Relaxed point defects in HgCd4S5 (Cmc21)

Each is one defect in a periodic cell, named by the atoms that it adds and removes. Nearby atoms may have rearranged, and its site needn't be the most stable one. Unless it was free, the lattice is the bulk crystal's, which may come from another functional.

One Cd vacancy (Cd31Hg8S40), relaxed in r2SCAN:
79
Lattice="-10.4218 -3.61 -6.7853 10.4218 3.61 -6.7853 10.4218 -10.8301 -13.5706" pbc="T T T"
Cd 8.459 -9.799 -23.803
Cd 12.591 -9.603 -23.846
S 2.144 -13.226 -21.274
S 8.949 -10.427 -21.311
S 4.149 -9.659 -21.254
S 12.745 -9.496 -21.312
Hg 10.518 -8.527 -20.517
Cd 4.309 -12.119 -20.437
Cd 14.777 -8.353 -20.35
Cd 5.793 -8.18 -20.175
S 4.214 -11.985 -17.885
S 10.417 -8.455 -17.902
S 0.031 -12.056 -17.837
S 2.118 -8.402 -17.825
S 6.269 -8.386 -17.768
S 14.613 -8.397 -17.824
S 4.166 -4.829 -17.803
S 8.347 -4.784 -17.795
S 12.523 -4.791 -17.813
Cd 8.365 -9.737 -17.072
Hg 0.003 -9.63 -17.022
Cd 12.518 -9.613 -17.044
Hg 10.439 -6.088 -16.997
Cd 14.633 -5.99 -17.036
Cd 4.18 -9.641 -16.941
Cd 2.085 -6.011 -16.917
Cd 6.272 -5.971 -16.926
S 8.344 -9.624 -14.505
S 0.066 -2.401 -14.499
S 8.258 -2.424 -14.471
S -0.029 -9.681 -14.423
S -4.191 -9.576 -14.431
S 4.217 -9.564 -14.396
S -2.129 -6.028 -14.384
S 2.05 -6.048 -14.375
S 6.216 -6.032 -14.383
S 10.388 -6.006 -14.418
S 4.195 -2.429 -14.436
S 12.516 -2.421 -14.424
Cd 2.066 -8.474 -13.58
Hg 10.461 -8.473 -13.626
Cd 12.486 -4.868 -13.598
Cd 4.125 -4.81 -13.562
Cd 8.286 -4.83 -13.59
Cd 2.125 -1.186 -13.641
Cd 6.214 -1.071 -13.601
Cd -2.069 -8.432 -13.548
Cd 6.33 -8.431 -13.523
Hg -0.043 -4.764 -13.537
Hg 10.338 -1.771 -13.314
S -2.214 -1.267 -11.208
S -4.203 -4.826 -11.064
S 2.109 -1.181 -11.09
S 6.381 -8.458 -10.951
S 4.169 -4.828 -11.007
S 8.332 -4.767 -11.033
S 6.245 -1.211 -11.04
S 0.002 -4.684 -10.948
S 10.437 -1.154 -10.938
Cd -2.083 -5.958 -10.255
Cd 6.316 1.239 -10.282
Cd -6.279 -6.018 -10.198
Cd 2.048 -5.992 -10.211
Cd 6.273 -6.023 -10.222
Cd 4.163 -2.398 -10.214
Hg -0.078 -2.204 -10.168
Cd -4.213 -2.452 -10.09
Cd 8.324 -2.358 -10.148
S 4.041 -2.365 -7.655
S -0.425 -1.413 -7.711
S 6.303 1.175 -7.725
S -4.018 -2.352 -7.625
Cd 2.011 -1.001 -6.866
Cd 8.386 2.389 -6.943
Cd 4.13 -4.73 -6.773
Cd 6.175 -1.193 -6.824
S -2.163 -1.173 -4.513
S 2.1 -1.19 -4.32
Hg -0.165 -2.114 -3.488
